Relaxed structures: SrAg4Zn

Biaxial strain was applied to SrAg4Zn in the (0001) plane. Positive strain is tensile. The atoms and the rest of the lattice relaxed, so that the only stress is the imposed one.

SrAg4Zn (P-6m2), relaxed in PBEsol (our DFT code):
{"group": "P-6m2", "cell": {"a": 5.687, "c": 4.37}, "sites": [["Ag", "1c", "1/3", "2/3", 0], ["Ag", "3k", 0.5027, 0.0054, 0.5], ["Sr", "1a", 0, 0, 0], ["Zn", "1e", "2/3", "1/3", 0]]}

SrAg4Zn (P-6m2), relaxed in LDA (VASP):
{"group": "P-6m2", "cell": {"a": 5.611, "c": 4.316}, "sites": [["Ag", "1c", "1/3", "2/3", 0], ["Ag", "3k", 0.5027, 0.0054, 0.5], ["Sr", "1a", 0, 0, 0], ["Zn", "1e", "2/3", "1/3", 0]]}

SrAg4Zn (P-6m2), relaxed in rMS-RPBEl (VASP):
{"group": "P-6m2", "cell": {"a": 5.789, "c": 4.411}, "sites": [["Ag", "1c", "1/3", "2/3", 0], ["Ag", "3k", 0.5029, 0.0057, 0.5], ["Sr", "1a", 0, 0, 0], ["Zn", "1e", "2/3", "1/3", 0]]}

SrAg4Zn (P-6m2), relaxed in r2SCAN+SOC (our DFT code):
{"group": "P-6m2", "cell": {"a": 5.762, "c": 4.399}, "sites": [["Ag", "1c", "1/3", "2/3", 0], ["Ag", "3k", 0.503, 0.006, 0.5], ["Sr", "1a", 0, 0, 0], ["Zn", "1e", "2/3", "1/3", 0]]}

SrAg4Zn (P-6m2), relaxed in HSE06 (our DFT code):
{"group": "P-6m2", "cell": {"a": 5.865, "c": 4.393}, "sites": [["Ag", "1c", "1/3", "2/3", 0], ["Ag", "3k", 0.5031, 0.0063, 0.5], ["Sr", "1a", 0, 0, 0], ["Zn", "1e", "2/3", "1/3", 0]]}

SrAg4Zn (P-6m2), relaxed in HISS (our DFT code):
{"group": "P-6m2", "cell": {"a": 5.868, "c": 4.393}, "sites": [["Ag", "1c", "1/3", "2/3", 0], ["Ag", "3k", 0.5033, 0.0066, 0.5], ["Sr", "1a", 0, 0, 0], ["Zn", "1e", "2/3", "1/3", 0]]}

SrAg4Zn (P-6m2), relaxed in optB88-vdW (CP2K):
{"group": "P-6m2", "cell": {"a": 5.809, "c": 4.484}, "sites": [["Ag", "1c", "1/3", "2/3", 0], ["Ag", "3k", 0.5026, 0.0052, 0.5], ["Sr", "1a", 0, 0, 0], ["Zn", "1e", "2/3", "1/3", 0]]}

SrAg4Zn (P-6m2), +1% biaxial strain in the (0001) plane, relaxed in r2SCAN (our DFT code):
{"group": "P-6m2", "cell": {"a": 5.821, "c": 4.365}, "sites": [["Ag", "1c", "1/3", "2/3", 0], ["Ag", "3k", 0.5034, 0.0067, 0.5], ["Sr", "1a", 0, 0, 0], ["Zn", "1e", "2/3", "1/3", 0]]}

SrAg4Zn (P-6m2), +1% biaxial strain in the (0001) plane, relaxed in PBEsol (our DFT code):
{"group": "P-6m2", "cell": {"a": 5.743, "c": 4.335}, "sites": [["Ag", "1c", "1/3", "2/3", 0], ["Ag", "3k", 0.5031, 0.0061, 0.5], ["Sr", "1a", 0, 0, 0], ["Zn", "1e", "2/3", "1/3", 0]]}

SrAg4Zn (P-6m2), +1% biaxial strain in the (0001) plane, relaxed in LDA (VASP):
{"group": "P-6m2", "cell": {"a": 5.667, "c": 4.279}, "sites": [["Ag", "1c", "1/3", "2/3", 0], ["Ag", "3k", 0.503, 0.0061, 0.5], ["Sr", "1a", 0, 0, 0], ["Zn", "1e", "2/3", "1/3", 0]]}

SrAg4Zn (P-6m2), +1% biaxial strain in the (0001) plane, relaxed in rMS-RPBEl (VASP):
{"group": "P-6m2", "cell": {"a": 5.845, "c": 4.381}, "sites": [["Ag", "1c", "1/3", "2/3", 0], ["Ag", "3k", 0.5033, 0.0065, 0.5], ["Sr", "1a", 0, 0, 0], ["Zn", "1e", "2/3", "1/3", 0]]}

SrAg4Zn (P-6m2), +1% biaxial strain in the (0001) plane, relaxed in r2SCAN+SOC (our DFT code):
{"group": "P-6m2", "cell": {"a": 5.819, "c": 4.365}, "sites": [["Ag", "1c", "1/3", "2/3", 0], ["Ag", "3k", 0.5034, 0.0067, 0.5], ["Sr", "1a", 0, 0, 0], ["Zn", "1e", "2/3", "1/3", 0]]}

SrAg4Zn (P-6m2), +1% biaxial strain in the (0001) plane, relaxed in HSE06 (our DFT code):
{"group": "P-6m2", "cell": {"a": 5.923, "c": 4.363}, "sites": [["Ag", "1c", "1/3", "2/3", 0], ["Ag", "3k", 0.5035, 0.0071, 0.5], ["Sr", "1a", 0, 0, 0], ["Zn", "1e", "2/3", "1/3", 0]]}

SrAg4Zn (P-6m2), +1% biaxial strain in the (0001) plane, relaxed in HISS (our DFT code):
{"group": "P-6m2", "cell": {"a": 5.927, "c": 4.364}, "sites": [["Ag", "1c", "1/3", "2/3", 0], ["Ag", "3k", 0.5037, 0.0074, 0.5], ["Sr", "1a", 0, 0, 0], ["Zn", "1e", "2/3", "1/3", 0]]}

SrAg4Zn (P-6m2), +1% biaxial strain in the (0001) plane, relaxed in optB88-vdW (CP2K):
{"group": "P-6m2", "cell": {"a": 5.867, "c": 4.447}, "sites": [["Ag", "1c", "1/3", "2/3", 0], ["Ag", "3k", 0.5029, 0.0059, 0.5], ["Sr", "1a", 0, 0, 0], ["Zn", "1e", "2/3", "1/3", 0]]}

SrAg4Zn (P-6m2), +2% biaxial strain in the (0001) plane, relaxed in r2SCAN (our DFT code):
{"group": "P-6m2", "cell": {"a": 5.879, "c": 4.327}, "sites": [["Ag", "1c", "1/3", "2/3", 0], ["Ag", "3k", 0.5038, 0.0076, 0.5], ["Sr", "1a", 0, 0, 0], ["Zn", "1e", "2/3", "1/3", 0]]}

SrAg4Zn (P-6m2), +2% biaxial strain in the (0001) plane, relaxed in PBEsol (our DFT code):
{"group": "P-6m2", "cell": {"a": 5.8, "c": 4.302}, "sites": [["Ag", "1c", "1/3", "2/3", 0], ["Ag", "3k", 0.5034, 0.0069, 0.5], ["Sr", "1a", 0, 0, 0], ["Zn", "1e", "2/3", "1/3", 0]]}

SrAg4Zn (P-6m2), +2% biaxial strain in the (0001) plane, relaxed in LDA (VASP):
{"group": "P-6m2", "cell": {"a": 5.723, "c": 4.246}, "sites": [["Ag", "1c", "1/3", "2/3", 0], ["Ag", "3k", 0.5034, 0.0068, 0.5], ["Sr", "1a", 0, 0, 0], ["Zn", "1e", "2/3", "1/3", 0]]}

SrAg4Zn (P-6m2), +2% biaxial strain in the (0001) plane, relaxed in rMS-RPBEl (VASP):
{"group": "P-6m2", "cell": {"a": 5.903, "c": 4.345}, "sites": [["Ag", "1c", "1/3", "2/3", 0], ["Ag", "3k", 0.5037, 0.0073, 0.5], ["Sr", "1a", 0, 0, 0], ["Zn", "1e", "2/3", "1/3", 0]]}

SrAg4Zn (P-6m2), +2% biaxial strain in the (0001) plane, relaxed in r2SCAN+SOC (our DFT code):
{"group": "P-6m2", "cell": {"a": 5.877, "c": 4.329}, "sites": [["Ag", "1c", "1/3", "2/3", 0], ["Ag", "3k", 0.5038, 0.0076, 0.5], ["Sr", "1a", 0, 0, 0], ["Zn", "1e", "2/3", "1/3", 0]]}

SrAg4Zn (P-6m2), +2% biaxial strain in the (0001) plane, relaxed in HSE06 (our DFT code):
{"group": "P-6m2", "cell": {"a": 5.982, "c": 4.319}, "sites": [["Ag", "1c", "1/3", "2/3", 0], ["Ag", "3k", 0.504, 0.008, 0.5], ["Sr", "1a", 0, 0, 0], ["Zn", "1e", "2/3", "1/3", 0]]}

SrAg4Zn (P-6m2), +2% biaxial strain in the (0001) plane, relaxed in HISS (our DFT code):
{"group": "P-6m2", "cell": {"a": 5.985, "c": 4.319}, "sites": [["Ag", "1c", "1/3", "2/3", 0], ["Ag", "3k", 0.5041, 0.0083, 0.5], ["Sr", "1a", 0, 0, 0], ["Zn", "1e", "2/3", "1/3", 0]]}

SrAg4Zn (P-6m2), +2% biaxial strain in the (0001) plane, relaxed in optB88-vdW (CP2K):
{"group": "P-6m2", "cell": {"a": 5.925, "c": 4.41}, "sites": [["Ag", "1c", "1/3", "2/3", 0], ["Ag", "3k", 0.5033, 0.0066, 0.5], ["Sr", "1a", 0, 0, 0], ["Zn", "1e", "2/3", "1/3", 0]]}

SrAg4Zn (P-6m2), +3% biaxial strain in the (0001) plane, relaxed in r2SCAN (our DFT code):
{"group": "P-6m2", "cell": {"a": 5.937, "c": 4.29}, "sites": [["Ag", "1c", "1/3", "2/3", 0], ["Ag", "3k", 0.5043, 0.0086, 0.5], ["Sr", "1a", 0, 0, 0], ["Zn", "1e", "2/3", "1/3", 0]]}

SrAg4Zn (P-6m2), +3% biaxial strain in the (0001) plane, relaxed in PBEsol (our DFT code):
{"group": "P-6m2", "cell": {"a": 5.857, "c": 4.262}, "sites": [["Ag", "1c", "1/3", "2/3", 0], ["Ag", "3k", 0.5039, 0.0078, 0.5], ["Sr", "1a", 0, 0, 0], ["Zn", "1e", "2/3", "1/3", 0]]}

SrAg4Zn (P-6m2), +3% biaxial strain in the (0001) plane, relaxed in LDA (VASP):
{"group": "P-6m2", "cell": {"a": 5.779, "c": 4.204}, "sites": [["Ag", "1c", "1/3", "2/3", 0], ["Ag", "3k", 0.5038, 0.0077, 0.5], ["Sr", "1a", 0, 0, 0], ["Zn", "1e", "2/3", "1/3", 0]]}

SrAg4Zn (P-6m2), +3% biaxial strain in the (0001) plane, relaxed in rMS-RPBEl (VASP):
{"group": "P-6m2", "cell": {"a": 5.961, "c": 4.306}, "sites": [["Ag", "1c", "1/3", "2/3", 0], ["Ag", "3k", 0.5041, 0.0082, 0.5], ["Sr", "1a", 0, 0, 0], ["Zn", "1e", "2/3", "1/3", 0]]}

SrAg4Zn (P-6m2), +3% biaxial strain in the (0001) plane, relaxed in r2SCAN+SOC (our DFT code):
{"group": "P-6m2", "cell": {"a": 5.934, "c": 4.292}, "sites": [["Ag", "1c", "1/3", "2/3", 0], ["Ag", "3k", 0.5043, 0.0085, 0.5], ["Sr", "1a", 0, 0, 0], ["Zn", "1e", "2/3", "1/3", 0]]}

SrAg4Zn (P-6m2), +3% biaxial strain in the (0001) plane, relaxed in HSE06 (our DFT code):
{"group": "P-6m2", "cell": {"a": 6.041, "c": 4.282}, "sites": [["Ag", "1c", "1/3", "2/3", 0], ["Ag", "3k", 0.5045, 0.0089, 0.5], ["Sr", "1a", 0, 0, 0], ["Zn", "1e", "2/3", "1/3", 0]]}

SrAg4Zn (P-6m2), +3% biaxial strain in the (0001) plane, relaxed in HISS (our DFT code):
{"group": "P-6m2", "cell": {"a": 6.044, "c": 4.283}, "sites": [["Ag", "1c", "1/3", "2/3", 0], ["Ag", "3k", 0.5046, 0.0092, 0.5], ["Sr", "1a", 0, 0, 0], ["Zn", "1e", "2/3", "1/3", 0]]}

SrAg4Zn (P-6m2), +3% biaxial strain in the (0001) plane, relaxed in optB88-vdW (CP2K):
{"group": "P-6m2", "cell": {"a": 5.984, "c": 4.374}, "sites": [["Ag", "1c", "1/3", "2/3", 0], ["Ag", "3k", 0.5037, 0.0075, 0.5], ["Sr", "1a", 0, 0, 0], ["Zn", "1e", "2/3", "1/3", 0]]}

SrAg4Zn (P-6m2), +3% biaxial strain in the (0001) plane, other dimensions held, relaxed in r2SCAN (our DFT code):
{"group": "P-6m2", "cell": {"a": 5.937, "c": 4.397}, "sites": [["Ag", "1c", "1/3", "2/3", 0], ["Ag", "3k", 0.5037, 0.0074, 0.5], ["Sr", "1a", 0, 0, 0], ["Zn", "1e", "2/3", "1/3", 0]]}

SrAg4Zn (P-6m2), +3% biaxial strain in the (0001) plane, other dimensions held, relaxed in PBEsol (our DFT code):
{"group": "P-6m2", "cell": {"a": 5.857, "c": 4.37}, "sites": [["Ag", "1c", "1/3", "2/3", 0], ["Ag", "3k", 0.5033, 0.0066, 0.5], ["Sr", "1a", 0, 0, 0], ["Zn", "1e", "2/3", "1/3", 0]]}

SrAg4Zn (P-6m2), +3% biaxial strain in the (0001) plane, other dimensions held, relaxed in LDA (VASP):
{"group": "P-6m2", "cell": {"a": 5.779, "c": 4.316}, "sites": [["Ag", "1c", "1/3", "2/3", 0], ["Ag", "3k", 0.5033, 0.0065, 0.5], ["Sr", "1a", 0, 0, 0], ["Zn", "1e", "2/3", "1/3", 0]]}

SrAg4Zn (P-6m2), +3% biaxial strain in the (0001) plane, other dimensions held, relaxed in rMS-RPBEl (VASP):
{"group": "P-6m2", "cell": {"a": 5.961, "c": 4.412}, "sites": [["Ag", "1c", "1/3", "2/3", 0], ["Ag", "3k", 0.5036, 0.0072, 0.5], ["Sr", "1a", 0, 0, 0], ["Zn", "1e", "2/3", "1/3", 0]]}

SrAg4Zn (P-6m2), +3% biaxial strain in the (0001) plane, other dimensions held, relaxed in r2SCAN+SOC (our DFT code):
{"group": "P-6m2", "cell": {"a": 5.934, "c": 4.399}, "sites": [["Ag", "1c", "1/3", "2/3", 0], ["Ag", "3k", 0.5037, 0.0074, 0.5], ["Sr", "1a", 0, 0, 0], ["Zn", "1e", "2/3", "1/3", 0]]}

SrAg4Zn (P-6m2), +3% biaxial strain in the (0001) plane, other dimensions held, relaxed in HSE06 (our DFT code):
{"group": "P-6m2", "cell": {"a": 6.041, "c": 4.393}, "sites": [["Ag", "1c", "1/3", "2/3", 0], ["Ag", "3k", 0.5039, 0.0077, 0.5], ["Sr", "1a", 0, 0, 0], ["Zn", "1e", "2/3", "1/3", 0]]}

SrAg4Zn (P-6m2), +3% biaxial strain in the (0001) plane, other dimensions held, relaxed in HISS (our DFT code):
{"group": "P-6m2", "cell": {"a": 6.044, "c": 4.393}, "sites": [["Ag", "1c", "1/3", "2/3", 0], ["Ag", "3k", 0.504, 0.0081, 0.5], ["Sr", "1a", 0, 0, 0], ["Zn", "1e", "2/3", "1/3", 0]]}

SrAg4Zn (P-6m2), +3% biaxial strain in the (0001) plane, other dimensions held, relaxed in optB88-vdW (CP2K):
{"group": "P-6m2", "cell": {"a": 5.984, "c": 4.484}, "sites": [["Ag", "1c", "1/3", "2/3", 0], ["Ag", "3k", 0.5031, 0.0063, 0.5], ["Sr", "1a", 0, 0, 0], ["Zn", "1e", "2/3", "1/3", 0]]}
